Relaxed structures: amorphous SiO2/HfO2 with an oxide layer of 75% Cs and 25% Y

Each slab has the added oxide between SiO2 below and HfO2 above. Learned potentials melted, quenched and relaxed it. DFT then relaxed only its middle, for up to 12 steps.

A slab (Cs6Hf24O102Si24Y2), relaxed in r2SCAN:
158
Lattice="10.5 0 0 0 10.5 0 0 0 30" pbc="T T F"
O 6.931 1.698 5.12
O 7.755 9.486 5.345
O 6.355 4.455 5.35
O 8.863 3.273 5.469
O 6.727 7.056 5.62
O 9.401 7.14 5.707
Si 7.271 3.165 5.764
Si 6.895 0.259 5.922
O 5.298 10.439 5.924
O 0.881 2.665 5.957
O 4.234 6.1 6.035
Si 8.002 7.991 6.006
Si 5.842 5.8 6.165
O 1.516 6.285 6.173
O 3.029 1.208 6.542
Si 10.006 3.238 6.606
O 3.01 3.944 6.565
Si 10.464 6.344 6.713
Si 2.876 5.554 6.758
Si 2.219 2.569 6.876
Si 4.367 0.51 7.128
O 10.113 4.796 7.052
O 7.133 3.147 7.377
O 7.339 0.576 7.481
O 8.03 8.326 7.591
O 6.109 5.636 7.752
O 9.803 2.257 7.925
O 5.075 1.674 8.03
O 10.271 7.116 8.137
O 4.183 9.731 8.09
Si 6.678 1.872 8.248
O 2.779 5.827 8.358
O 1.797 2.549 8.456
Si 8.895 7.682 8.796
Si 0.376 2.349 9.154
Si 6.41 5.821 9.347
O 7.722 6.8 9.518
O 3.263 8.026 9.673
O 9.358 8.879 9.74
Si 3.989 9.442 9.693
O 6.949 1.89 9.805
Si 3.311 6.457 9.765
O 10.327 3.618 10.031
O 4.896 6.048 9.975
O 6.991 4.592 10.248
O 0.653 1.283 10.318
O 2.773 10.358 10.285
O 5.451 9.429 10.434
O 2.261 6.092 10.987
Si 1.508 0.224 11.284
Si 9.521 8.749 11.336
Si 7.209 1.818 11.386
O 8.833 1.876 11.523
Si 9.798 3.151 11.468
O 10.307 7.335 11.632
O 0.178 9.831 11.732
Cs 3.45 3.343 11.871
Si 7.184 4.641 11.893
O 7.976 8.915 11.915
Si 6.296 9.431 11.914
O 6.597 0.554 12.094
O 6.666 3.1 12.214
O 8.958 4.455 12.176
Si 1.321 6.877 12.17
O 2.211 0.714 12.616
O 0.407 3.154 12.642
O 6.571 5.771 12.716
O 2.112 7.978 12.965
O 5.362 8.947 13.06
O 0.867 5.642 13.173
Si 10.315 4.48 13.456
Y 3.012 9.697 14.159
Cs 9.577 0.564 14.268
O 9.812 4.207 14.877
Cs 5.293 2.315 15.233
Cs 7.142 7.029 15.196
O 1.549 0.099 15.511
O 4.394 10.068 15.676
O 7.547 3.93 16.393
O 2.612 2.399 16.558
Cs 2.6 5.431 16.578
Si 1.508 1.23 16.703
O 10.475 1.897 16.654
Hf 9.431 3.635 16.922
O 6.129 8.524 17.447
O 10.227 5.259 17.531
O 2.997 8.094 17.645
Hf 4.427 9.473 17.55
Cs 8.174 0.143 17.729
O 4.947 3.55 17.674
O 1.854 0.592 18.197
Hf 6.651 4.275 18.219
O 7.778 5.949 18.476
O 4.984 0.674 18.614
O 8.393 2.953 18.632
Y 3.466 2.387 18.731
O 5.254 5.995 18.811
O 8.653 8.071 19.107
Hf 6.585 7.593 19.215
Hf 9.682 6.241 19.287
O 1.352 6.072 19.432
O 1.378 2.786 19.582
Hf 2.71 7.769 19.618
O 4.584 8.772 19.695
O 9.946 10.262 19.932
Hf 1.205 0.691 20.231
O 3.444 4.046 20.333
O 6.609 4.015 20.281
O 1.834 9.271 20.28
O 9.803 4.553 20.427
O 6.947 9.375 20.408
Hf 5.25 0.102 20.563
Hf 1.484 4.455 20.641
Hf 8.426 2.973 20.659
Hf 5.01 5.27 20.669
O 3.345 1.124 20.849
Hf 8.883 9.012 20.905
O 6.783 1.494 21.044
O 3.396 6.594 21.106
O 6.517 6.728 21.073
O 10.01 7.279 21.08
O 10.08 1.875 21.151
O 1.449 0.14 22.7
O 4.952 0.141 22.699
O 8.447 0.134 22.697
O 1.444 5.389 22.698
O 4.95 5.391 22.695
O 8.453 5.384 22.695
O 1.45 2.665 22.888
O 4.949 2.667 22.886
O 8.449 2.66 22.892
O 1.45 7.915 22.889
O 4.949 7.917 22.887
O 8.451 7.912 22.888
Hf 3.199 1.55 23.181
Hf 6.698 1.547 23.182
Hf 10.2 1.547 23.18
Hf 3.198 6.801 23.178
Hf 6.699 6.799 23.176
Hf 10.199 6.795 23.181
Hf 1.449 4.133 24.279
Hf 4.95 4.134 24.277
Hf 8.45 4.132 24.28
Hf 1.45 9.382 24.281
Hf 4.95 9.383 24.28
Hf 8.45 9.381 24.28
O 3.198 5.425 24.648
O 6.699 5.426 24.648
O 3.2 0.175 24.651
O 6.7 0.174 24.656
O 10.197 0.172 24.652
O 3.2 2.984 24.706
O 6.696 2.985 24.706
O 10.201 2.982 24.706
O 10.197 5.423 24.656
O 3.201 8.233 24.707
O 6.698 8.233 24.703
O 10.2 8.231 24.708

A slab (Cs6Hf24O102Si24Y2), relaxed in r2SCAN:
158
Lattice="10.5 0 0 0 10.5 0 0 0 30" pbc="T T F"
O 0.493 5.216 5.01
O 2.573 7.153 5.198
O 10.473 7.84 5.453
O 10.097 2.412 5.613
Si 1.056 6.641 5.635
O 5.292 7.533 5.717
O 3.752 9.564 5.75
O 7.954 8.522 5.863
Si 0.107 3.94 6.002
Si 3.743 7.962 6.05
O 7.368 5.939 6.078
O 5.491 1.182 6.216
Si 6.806 7.455 6.333
O 10.063 10.273 6.34
Si 9.496 8.738 6.405
O 2.925 1.389 6.489
Si 4.159 0.345 6.642
Si 9.605 1.288 6.722
O 1.523 3.655 6.706
O 8.011 1.134 6.75
O 6.892 3.44 6.87
O 9.396 4.462 6.94
Si 6.64 1.864 7.147
Si 7.82 4.749 7.103
O 1.114 6.364 7.227
Si 2.595 2.684 7.379
O 3.295 7.754 7.614
O 3.906 3.559 7.699
O 6.683 7.696 7.945
O 9.544 8.254 7.966
O 10.08 1.79 8.216
O 5.128 5.672 8.167
O 4.412 10.347 8.178
Si 2.109 6.927 8.359
O 7.615 5.301 8.621
O 6.284 1.548 8.713
O 2.072 2.208 8.816
Si 4.027 4.717 8.82
Si 6.416 6.373 8.829
O 2.692 5.623 9.058
O 1.369 8.068 9.265
Si 5.175 0.549 9.408
Si 0.55 2.177 9.427
Si 10.241 7.886 9.377
O 0.04 3.642 9.908
O 10.291 6.317 9.872
O 4.175 4.219 10.342
O 9.427 8.871 10.35
O 5.763 9.838 10.299
O 4.134 1.347 10.364
O 6.863 6.679 10.403
O 0.427 1.075 10.572
Si 0.03 4.98 10.789
O 1.58 4.891 11.545
O 9.074 5.103 11.632
Si 3.221 4.412 11.684
Si 7.847 6.255 11.708
Si 3.652 1.28 11.918
Si 8.932 9.091 11.89
Si 5.849 9.614 11.909
Si 0.597 0.852 12.197
O 7.47 9.799 12.16
O 2.268 0.48 12.274
O 3.412 2.889 12.349
O 8.663 7.536 12.332
O 5.276 8.132 12.325
O 3.958 5.66 12.474
O 10.198 9.924 12.519
O 4.886 0.324 12.571
O 6.654 5.821 12.731
Si 5.24 6.602 13.042
O 0.181 2.047 13.081
Cs 7.695 2.059 13.717
Cs 2.075 8.15 13.846
O 4.955 6.847 14.58
Cs 10.344 4.535 14.755
O 7.902 0.159 15.675
O 7.918 6.421 15.834
O 8.359 3.005 16.349
Hf 6.194 7.048 16.274
Cs 3.672 3.842 16.586
Cs 3.656 10.484 16.674
Hf 7.748 1.25 17.176
O 5.846 8.747 17.167
O 10.282 5.672 17.331
O 5.747 1.816 17.405
O 5.738 5.579 17.422
Y 8.233 4.808 17.484
Cs 10.243 8.716 17.495
O 9.276 0.73 18.491
O 1.91 0.463 18.832
O 1.788 6.939 18.942
O 6.977 0.246 19.044
O 9.608 3.736 19.014
O 1.835 3.772 18.957
Hf 0.541 5.345 19.128
O 7.239 7.138 19.069
Y 0.395 1.975 19.233
O 4.528 3.769 19.174
O 7.039 3.808 19.171
Hf 5.897 8.923 19.188
Hf 5.595 1.976 19.448
O 4.509 10.365 19.435
O 4.569 7.443 19.522
Hf 5.607 5.519 19.566
O 9.352 8.968 20.331
O 9.426 5.725 20.391
Hf 8.389 0.23 20.51
Hf 2.843 0.303 20.535
Hf 3.029 3.71 20.649
Hf 2.829 7.108 20.588
Hf 8.396 3.719 20.688
O 4.078 1.958 20.781
Hf 8.332 7.334 20.787
O 9.373 1.939 20.866
O 4.071 5.457 20.898
O 6.906 2.01 21.015
O 6.874 8.983 21.034
O 1.637 2.002 21.065
O 1.592 5.416 21.057
O 6.943 5.493 21.109
O 2.177 8.963 21.074
O 5.16 0.234 22.684
O 10.411 0.231 22.68
O 5.16 3.737 22.686
O 10.412 3.732 22.676
O 5.159 7.234 22.687
O 10.409 7.231 22.677
O 2.44 0.23 22.884
O 7.69 0.23 22.87
O 2.441 3.729 22.88
O 7.69 3.73 22.872
O 2.44 7.232 22.882
O 7.687 7.228 22.878
Hf 1.327 1.98 23.166
Hf 6.575 1.979 23.162
Hf 1.328 5.48 23.162
Hf 6.573 5.478 23.169
Hf 1.326 8.979 23.165
Hf 6.575 8.98 23.164
Hf 3.914 0.23 24.272
Hf 9.161 0.228 24.262
Hf 3.913 3.73 24.273
Hf 9.163 3.727 24.261
Hf 3.913 7.23 24.274
Hf 9.164 7.226 24.263
O 5.21 1.983 24.638
O 10.458 1.983 24.636
O 5.21 5.481 24.648
O 10.459 5.477 24.633
O 5.212 8.983 24.642
O 10.459 8.976 24.636
O 2.767 1.98 24.697
O 8.017 1.978 24.685
O 2.767 5.481 24.693
O 8.018 5.476 24.691
O 2.768 8.981 24.697
O 8.018 8.981 24.686

A slab (Cs6Hf24O102Si24Y2), relaxed in r2SCAN:
158
Lattice="10.5 0 0 0 10.5 0 0 0 30" pbc="T T F"
O 1.396 0.926 5.145
O 4.021 1.155 5.186
O 2.792 8.955 5.191
O 6.609 2.054 5.34
O 0.823 3.657 5.45
Si 2.76 0.124 5.605
O 9.337 1.757 5.592
O 4.261 6.503 5.642
O 4.731 3.863 5.715
Si 0.438 2.083 5.835
Si 5.057 2.26 5.873
O 1.676 6.366 6.039
Si 2.963 7.455 6.022
Si 7.914 2.068 6.345
O 9.622 5.495 6.251
Si 0.707 5.04 6.388
Si 5.08 5.308 6.44
O 6.716 5.609 6.452
O 8.079 3.522 7.049
Si 8.201 5.135 7.021
O 2.84 0.066 7.224
O 0.707 1.94 7.417
O 7.493 1.018 7.536
O 5.08 1.998 7.486
O 3.342 8.028 7.499
O 5.368 9.921 7.799
O 1.086 4.467 7.901
O 4.499 5.243 7.969
Si 3.788 9.513 7.992
Si 6.01 0.874 8.215
O 8.447 5.785 8.479
Si 0.792 3.009 8.62
O 9.049 8.127 9.345
O 6.094 3.78 9.41
O 2.137 2.862 9.504
Si 5.072 5.003 9.459
Si 9.232 6.552 9.625
O 3.421 9.492 9.564
O 10.096 3.024 9.723
O 6.047 1.161 9.791
O 0.316 6.312 9.835
O 8.898 0.13 9.991
O 5.747 6.383 10.009
O 3.93 4.529 10.478
Si 8.494 9.111 10.48
Si 6.241 2.623 10.567
Si 2.651 3.619 10.843
O 7.8 2.85 10.873
O 7.02 8.615 10.889
O 1.058 0.393 10.98
Si 3.274 8.904 11.049
O 8.524 6.196 11.057
Si 9.987 0.27 11.245
Si 9.323 2.947 11.157
Si 1.214 6.384 11.199
Si 5.971 7.392 11.248
O 2.153 7.702 11.165
O 1.766 4.878 11.425
O 4.619 8.195 11.556
O 9.469 9.306 11.836
O 2.624 2.416 11.938
O 5.428 2.667 11.893
O 9.642 1.622 12.06
O 3.177 10.17 12.061
Si 2.062 0.881 12.247
O 9.666 4.146 12.19
Si 9.298 5.706 12.41
O 0.195 6.548 12.482
O 6.287 6.625 12.627
Cs 6.142 0.13 13.085
O 1.44 0.809 13.681
O 8.456 5.89 13.756
Si 7.109 6.852 14.044
O 7.528 8.366 14.304
Cs 5.264 3.784 14.407
Cs 10.351 8.951 14.807
Cs 10.317 2.857 15.052
O 6.297 6.379 15.333
O 6.676 0.142 16.011
Cs 3.196 0.551 16.127
Cs 3.048 6.335 16.445
Y 6.791 8.437 16.471
O 1.589 8.7 17.039
O 5.267 2.468 17.34
O 8.272 2.804 17.252
O 1.492 3.046 17.394
O 4.816 8.351 17.386
Hf 6.838 1.379 17.461
O 8.669 8.625 17.479
O 10.159 5.016 18.924
Hf 1.504 8.957 18.853
O 6.408 10.405 18.916
Hf 8.468 3.795 18.953
O 6.821 5.056 19.004
Hf 1.266 3.643 19.113
O 3.254 10.172 19.056
O 10.307 10.262 19.076
Y 5.104 3.623 19.182
O 3.136 4.659 19.154
O 6.797 7.889 19.258
Hf 4.852 8.7 19.271
Hf 8.72 8.78 19.381
O 2.881 7.559 19.482
O 7.131 2.38 19.601
O 0.028 7.71 19.599
O 9.897 2.61 19.806
O 1.757 2.044 20.329
O 4.774 1.986 20.572
Hf 6.747 6.307 20.628
Hf 3.216 0.751 20.72
Hf 6.515 0.843 20.692
Hf 10.403 0.906 20.656
Hf 3.325 5.995 20.674
Hf 10.073 6.083 20.691
O 4.953 7.263 20.776
O 8.486 7.362 20.959
O 8.453 10.382 20.999
O 5.013 4.823 21.146
O 8.464 4.802 21.086
O 1.412 5.143 21.12
O 4.968 9.994 21.162
O 1.478 10.082 21.189
O 3.218 0.777 22.806
O 6.708 0.777 22.806
O 10.209 0.777 22.803
O 3.216 6.026 22.805
O 6.71 6.027 22.805
O 10.213 6.028 22.803
O 3.215 3.496 22.995
O 6.717 3.497 22.997
O 10.213 3.497 22.993
O 3.212 8.747 23.004
O 6.707 8.746 23.005
O 10.209 8.748 23.007
Hf 1.464 4.611 23.281
Hf 4.965 4.614 23.281
Hf 8.464 4.612 23.283
Hf 1.46 9.859 23.288
Hf 4.96 9.864 23.293
Hf 8.457 9.86 23.29
Hf 3.213 2.025 24.388
Hf 6.713 2.026 24.39
Hf 10.211 2.024 24.387
Hf 3.211 7.272 24.393
Hf 6.707 7.271 24.394
Hf 10.209 7.271 24.393
O 1.461 0.725 24.76
O 4.961 0.729 24.769
O 8.458 0.726 24.762
O 1.462 3.167 24.806
O 4.963 3.171 24.808
O 8.465 3.17 24.812
O 1.46 5.972 24.759
O 4.962 5.974 24.763
O 8.461 5.974 24.761
O 1.46 8.415 24.816
O 4.958 8.418 24.822
O 8.457 8.415 24.817

A slab (Cs6Hf24O102Si24Y2), relaxed in r2SCAN:
158
Lattice="10.5 0 0 0 10.5 0 0 0 30" pbc="T T F"
O 1.267 0.123 5.158
O 2.345 2.781 5.33
O 0.49 7.967 5.262
O 6.557 0.323 5.352
O 9.202 10.196 5.399
O 3.813 0.568 5.47
O 9.549 5.747 5.65
Si 0.176 9.542 5.73
Si 2.338 1.19 5.787
O 1.743 5.409 5.815
O 5.148 8.707 5.759
O 7.135 4.186 5.976
O 4.388 4.452 6.043
Si 0.481 6.482 6.048
Si 5.132 10.328 6.015
O 7.004 6.656 6.071
Si 2.765 4.144 6.185
Si 7.849 10.387 6.283
Si 8.097 5.47 6.351
Si 6.256 7.944 6.69
Si 5.749 4.013 6.866
O 7.51 8.94 6.954
O 0.181 9.492 7.344
O 1.971 1.234 7.371
O 5.652 2.505 7.42
O 7.8 0.941 7.545
O 5.297 0.058 7.641
O 0.517 6.892 7.622
O 2.685 3.723 7.755
O 8.501 5.274 7.927
O 5.387 7.601 8.02
Si 6.307 1.23 8.192
O 5.978 4.854 8.257
Si 0.326 8.301 8.412
Si 2.272 2.344 8.5
Si 7.393 5.202 9.227
O 9.478 8.2 9.338
O 1.024 2.555 9.418
O 1.635 8.4 9.356
O 3.475 1.656 9.458
Si 5.596 7.988 9.541
O 6.557 1.372 9.771
O 6.928 6.964 9.791
Cs 1.13 5.191 9.946
O 6.309 9.363 9.93
O 4.148 7.976 10.233
O 8.83 5.767 10.288
O 6.981 4.145 10.382
Si 8.547 7.327 10.357
Si 2.651 8.519 10.622
Si 6.213 0.206 10.838
Si 3.339 1.052 10.96
Cs 9.433 2.107 11.102
O 2.533 10.093 11.052
O 4.799 0.521 11.492
O 8.533 8.145 11.745
O 2.187 7.478 11.773
O 7.32 0.005 12.003
O 2.792 2.151 12.011
O 5.054 3.394 11.961
Si 6.499 4.166 11.952
O 2.87 4.862 12.245
O 6.139 5.747 12.243
Si 3.608 3.443 12.724
O 6.084 8.307 12.654
Si 7.54 9.03 12.736
O 7.547 3.518 12.92
Si 2.629 6.329 12.957
Si 5.689 6.849 13.318
O 4.074 6.879 13.495
O 1.494 6.356 14.034
Cs 0.713 9.046 13.986
O 8.123 9.231 14.184
O 3.701 3.283 14.276
Cs 6.141 1.693 14.693
O 6.391 6.716 14.724
Cs 9.892 4.779 15.363
Y 7.567 7.874 16.029
Cs 4.114 5.339 16.298
O 9.732 7.725 16.326
O 1.483 6.652 17.402
O 7.329 9.658 17.35
Si 0.31 7.771 17.5
O 7.051 6.577 17.599
Y 9.072 0.406 17.657
O 7.931 2.146 17.694
O 0.683 9.378 17.721
O 10.261 7.336 19.01
O 2.84 1.045 19.144
O 0.267 1.181 19.138
O 2.889 4.371 19.079
O 5.687 1.01 19.186
O 0.387 4.338 19.239
O 5.629 4.399 19.158
O 8.135 4.521 19.205
O 5.207 8.039 19.156
Hf 6.531 9.574 19.234
Hf 6.958 2.802 19.31
Hf 1.64 6.056 19.402
Hf 6.919 6.166 19.462
O 2.393 8.044 19.488
Hf 1.676 9.908 19.524
Hf 1.753 2.764 19.629
O 8.319 0.133 19.692
O 7.762 8.122 19.926
Hf 4.36 1.011 20.741
Hf 9.494 4.424 20.707
Hf 4.327 4.465 20.714
Hf 9.62 1.062 20.824
O 8.386 2.634 20.805
Hf 9.474 7.719 20.82
Hf 4.074 7.964 20.777
O 3.11 6.126 20.873
O 0.214 9.658 21.045
O 3.114 9.846 21.018
O 3.143 2.733 21.056
O 8.383 6.074 21.1
O 0.447 2.694 21.247
O 5.684 2.712 21.192
O 0.426 6.175 21.18
O 5.598 6.202 21.177
O 5.667 9.756 21.198
O 9.769 0.945 22.874
O 4.515 0.951 22.879
O 4.512 4.445 22.864
O 9.76 4.449 22.878
O 4.515 7.94 22.873
O 9.762 7.939 22.88
O 1.793 0.943 23.073
O 7.042 0.947 23.067
O 1.786 4.444 23.066
O 7.04 4.447 23.077
O 1.79 7.943 23.067
O 7.041 7.948 23.08
Hf 0.676 2.694 23.357
Hf 5.926 2.697 23.358
Hf 0.672 6.194 23.361
Hf 5.928 6.196 23.358
Hf 0.678 9.693 23.359
Hf 5.929 9.697 23.363
Hf 3.263 4.444 24.449
Hf 3.261 0.944 24.462
Hf 8.512 0.947 24.456
Hf 8.511 4.446 24.465
Hf 3.261 7.941 24.455
Hf 8.513 7.945 24.467
O 4.555 2.701 24.83
O 9.806 2.697 24.829
O 4.554 6.191 24.826
O 9.805 6.196 24.839
O 4.554 9.694 24.831
O 9.806 9.696 24.83
O 2.115 2.695 24.883
O 7.364 2.695 24.887
O 2.114 6.194 24.882
O 7.363 6.197 24.892
O 2.115 9.692 24.886
O 7.366 9.703 24.891

A slab (Cs6Hf24O102Si24Y2), relaxed in r2SCAN:
158
Lattice="10.5 0 0 0 10.5 0 0 0 30" pbc="T T F"
O 7.506 3.908 5.041
O 5.923 6.235 5.231
O 10.264 2.8 5.319
Si 8.931 3.667 5.827
Si 6.281 4.722 5.803
O 1.143 0.468 5.949
O 4.933 3.802 5.875
O 3.517 6.931 5.86
O 5.306 8.948 5.873
O 2.437 2.69 5.955
O 9.44 5.187 6.137
Si 5.055 7.336 6.097
O 4.754 1.205 6.167
Si 0.943 2.064 6.234
O 1.452 8.335 6.355
Si 3.985 2.627 6.504
O 1.377 5.684 6.68
Si 4.836 10.209 6.832
Si 2.263 7.018 6.863
Si 1.723 9.815 6.934
O 8.547 2.899 7.21
O 6.855 5.044 7.292
O 3.308 9.922 7.259
Si 10.419 5.594 7.359
O 5.298 7.05 7.684
O 0.447 2.175 7.804
O 3.798 2.827 8.108
O 10.167 6.987 8.135
O 5.816 10.239 8.137
Si 6.586 6.3 8.276
O 7.691 7.498 8.341
Si 9.658 3 8.389
O 2.628 7.058 8.444
O 1.031 9.946 8.355
O 10.247 4.505 8.541
Si 9.094 7.508 9.211
Si 5.931 0.173 9.676
O 5.616 1.784 9.711
Si 4.188 2.602 9.709
O 8.832 2.599 9.724
O 6.445 5.7 9.787
O 9.707 8.845 9.829
Si 0.637 9.629 9.853
Si 2.288 7.263 10.002
O 1.071 2.96 10.27
O 4.194 4.051 10.434
O 0.929 6.539 10.356
O 1.931 8.811 10.44
O 7.368 10.356 10.359
O 8.826 6.462 10.471
O 4.891 9.706 10.499
O 0.358 0.436 10.726
O 3.329 1.628 10.705
O 3.515 6.573 10.778
Si 7.457 5.777 11.04
Y 0.31 4.76 11.069
Si 8.468 2.758 11.299
Si 0.723 1.86 11.367
O 8.033 4.322 11.544
Si 3.586 5.113 11.528
Si 7.63 0.085 11.993
O 7.457 1.769 11.999
O 9.901 2.643 12.087
Si 4.845 9.527 12.11
O 2.154 4.749 12.15
O 6.909 6.576 12.312
Si 3.304 1.468 12.363
O 1.679 1.618 12.653
O 4.675 5.366 12.72
O 4.7 8.032 12.684
O 6.223 10.126 12.716
O 8.894 10.063 12.714
O 3.583 10.363 12.677
Si 5.491 6.703 13.176
O 4.161 2.39 13.279
Cs 0.941 8.886 13.411
Cs 6.49 3.403 14.473
O 5.761 6.703 14.73
Cs 2.18 3.803 15.002
Cs 5.215 10.404 15.593
O 0.878 7.391 15.782
Cs 8.735 6.85 15.976
O 3.493 5.777 16.693
Cs 10.147 0.177 16.786
O 6.625 4.91 16.836
Hf 5.439 6.461 16.812
O 3.378 8.754 16.943
Hf 2.133 7.192 17.165
O 6.386 8.162 17.365
O 1.729 0.512 18.527
O 8.553 2.941 18.492
O 1.324 3.117 18.514
O 1.217 5.741 18.54
O 8.107 0.087 18.629
O 4.998 0.357 18.586
O 5.073 3.103 18.608
O 8.585 5.529 18.712
O 5.16 5.741 18.719
Hf 3.213 9.743 18.803
Hf 6.828 4.148 18.873
Y 3.219 4.289 18.897
O 1.989 8.151 19.032
Hf 6.508 9.47 19.012
Hf 10.171 4.088 19.07
O 4.617 8.501 19.669
Hf 8.505 1.371 20.193
Hf 1.431 1.553 20.219
Hf 4.995 1.696 20.217
O 6.988 7.902 20.191
O 10.076 7.886 20.158
Hf 8.559 6.712 20.331
Hf 1.238 6.838 20.3
O 3.205 2.722 20.422
O 6.814 2.666 20.367
Hf 5.151 6.792 20.381
O 10.169 2.726 20.484
O 3.226 5.788 20.63
O 3.185 0.166 20.708
O 10.232 0.288 20.741
O 6.756 5.357 20.705
O 10.271 5.352 20.75
O 6.641 0.16 20.758
O 1.474 1.345 22.403
O 4.975 1.348 22.403
O 8.476 1.343 22.405
O 1.473 6.592 22.387
O 4.971 6.596 22.387
O 8.477 6.593 22.391
O 1.474 4.062 22.588
O 4.976 4.067 22.59
O 8.478 4.063 22.586
O 1.474 9.317 22.595
O 4.976 9.321 22.598
O 8.474 9.317 22.594
Hf 3.224 5.178 22.869
Hf 6.728 5.179 22.867
Hf 10.227 5.179 22.869
Hf 3.225 10.431 22.886
Hf 6.726 10.433 22.888
Hf 10.225 10.431 22.886
Hf 1.475 2.594 23.986
Hf 4.976 2.597 23.985
Hf 8.477 2.597 23.985
Hf 1.474 7.838 23.977
Hf 4.974 7.839 23.977
Hf 8.474 7.84 23.978
O 3.223 6.542 24.345
O 6.723 6.544 24.34
O 10.228 6.543 24.346
O 3.226 1.297 24.361
O 6.726 1.299 24.362
O 10.228 1.297 24.362
O 3.224 3.74 24.402
O 6.728 3.742 24.4
O 10.225 3.741 24.404
O 3.223 8.983 24.406
O 6.725 8.985 24.41
O 10.223 8.985 24.408

A slab (Cs6Hf24O102Si24Y2), relaxed in r2SCAN:
158
Lattice="10.5 0 0 0 10.5 0 0 0 30" pbc="T T F"
O 0.204 5.249 5.128
O 2.096 7.242 5.261
O 9.776 2.42 5.383
O 7.091 1.838 5.528
O 10 7.893 5.483
O 7.37 8.236 5.466
O 4.869 7.239 5.597
O 8.949 10.359 5.592
Si 0.604 6.722 5.748
Si 8.625 1.405 6.014
Si 10.411 3.842 5.965
O 4.255 3.054 6.133
Si 3.409 7.758 6.106
Si 8.78 8.806 6.065
O 3.461 9.398 6.13
Si 6.324 7.329 6.319
Si 5.748 2.313 6.416
O 1.421 3.504 6.548
O 7.015 5.874 6.508
O 5.224 0.851 6.937
O 9.135 4.276 6.877
O 2.651 1.291 7.124
Si 2.862 2.906 7.054
Si 3.783 0.12 7.161
O 6.499 3.457 7.288
Si 7.624 4.631 7.332
O 0.657 6.54 7.366
O 3.221 7.095 7.584
O 8.755 1.414 7.657
O 8.639 8.682 7.713
O 6.136 8.044 7.782
Si 1.826 6.92 8.407
O 3.176 3.6 8.513
O 3.758 9.966 8.622
Si 7.291 8.768 8.672
O 7.843 4.937 8.895
O 7.026 10.352 8.92
Si 8.013 1.151 9.078
O 1.804 8.216 9.337
O 1.958 5.635 9.366
Si 2.512 9.635 9.649
O 1.164 0.036 9.715
O 7.364 2.494 9.755
Si 2.568 4.2 9.917
O 9.155 0.7 10.077
O 7.605 8.088 10.09
Si 7.952 3.972 10.22
O 1.502 2.988 10.334
Cs 4.983 6.674 10.315
O 9.424 3.736 10.819
Si 10.399 10.495 10.751
O 3.579 4.423 11.097
O 3.224 9.617 11.085
O 9.807 9.081 11.332
O 7.135 4.763 11.418
Si 8.304 8.449 11.54
O 0.383 5.844 11.68
Si 1.414 2.255 11.775
O 0.376 0.985 11.933
Si 10.241 4.505 12.063
O 2.843 1.577 12.194
O 7.389 9.581 12.296
O 8.251 7.078 12.372
Si 3.351 0.029 12.452
O 4.968 0.177 12.71
O 0.744 3.357 12.772
Si 7.741 5.562 12.771
Cs 2.52 6.76 12.947
O 5.338 8.057 13.121
O 9.038 4.671 13.209
Si 6.002 9.495 13.194
Cs 4.907 3.29 13.499
O 2.491 9.778 13.545
O 6.691 5.629 13.947
Cs 8.821 1.59 14.219
O 6.412 9.741 14.758
Y 5.905 7.286 15.206
Y 2.193 9.638 15.645
O 3.738 0.66 15.83
Cs 9.89 6.419 15.923
O 2.132 7.54 15.851
O 0.145 10.188 16.231
O 4.42 8.574 16.39
Hf 5.393 10.47 16.44
O 4.919 5.74 16.537
O 6.281 1.749 16.632
O 7.128 7.348 16.992
O 9.11 1.676 17.154
Cs 3.185 2.981 17.165
Hf 3.365 6.867 17.217
O 7.893 4.423 17.34
Si 9.594 0.129 17.367
O 1.928 5.372 17.393
O 8.219 9.753 17.552
Hf 7.49 2.573 17.937
Hf 6.535 5.648 18.076
O 5.542 10.157 18.519
O 5.159 7.242 18.743
Hf 6.97 8.585 18.71
O 10.392 0.058 18.846
O 5.769 3.833 18.808
O 10.386 7.057 18.755
O 2.633 7.186 19.172
Hf 1.325 5.706 19.252
O 3.011 1.061 19.493
O 7.657 6.7 19.487
O 7.926 1.713 19.721
O 2.857 4.494 19.96
O 8.236 9.124 20.202
Hf 1.488 10.492 20.227
Hf 4.583 0.154 20.314
Hf 9.415 7.307 20.412
Hf 9.08 0.413 20.529
Hf 4.578 3.82 20.482
Hf 4.185 7.409 20.503
O 3.078 9.246 20.634
O 0.34 1.494 20.941
O 0.142 5.684 20.929
O 5.585 8.86 20.863
O 5.29 1.934 20.951
O 5.282 5.609 20.966
O 0.206 9.017 20.969
O 4.204 0.213 22.595
O 9.455 0.214 22.593
O 4.204 3.713 22.596
O 9.455 3.712 22.591
O 4.205 7.212 22.592
O 9.454 7.218 22.593
O 1.483 0.217 22.788
O 6.733 0.21 22.793
O 1.483 3.716 22.79
O 6.731 3.709 22.79
O 1.482 7.218 22.785
O 6.732 7.214 22.791
Hf 0.369 1.966 23.076
Hf 5.617 1.96 23.079
Hf 0.368 5.468 23.073
Hf 5.618 5.462 23.078
Hf 0.365 8.967 23.074
Hf 5.618 8.963 23.079
Hf 2.952 0.214 24.179
Hf 8.206 0.212 24.181
Hf 2.954 3.715 24.181
Hf 8.205 3.711 24.177
Hf 2.952 7.216 24.176
Hf 8.205 7.215 24.179
O 9.5 1.966 24.549
O 9.501 5.467 24.546
O 4.243 8.963 24.547
O 9.496 8.967 24.549
O 1.807 1.967 24.605
O 4.249 1.963 24.553
O 7.058 1.963 24.606
O 1.808 5.468 24.6
O 4.251 5.467 24.552
O 7.06 5.462 24.601
O 1.801 8.967 24.604
O 7.053 8.963 24.612
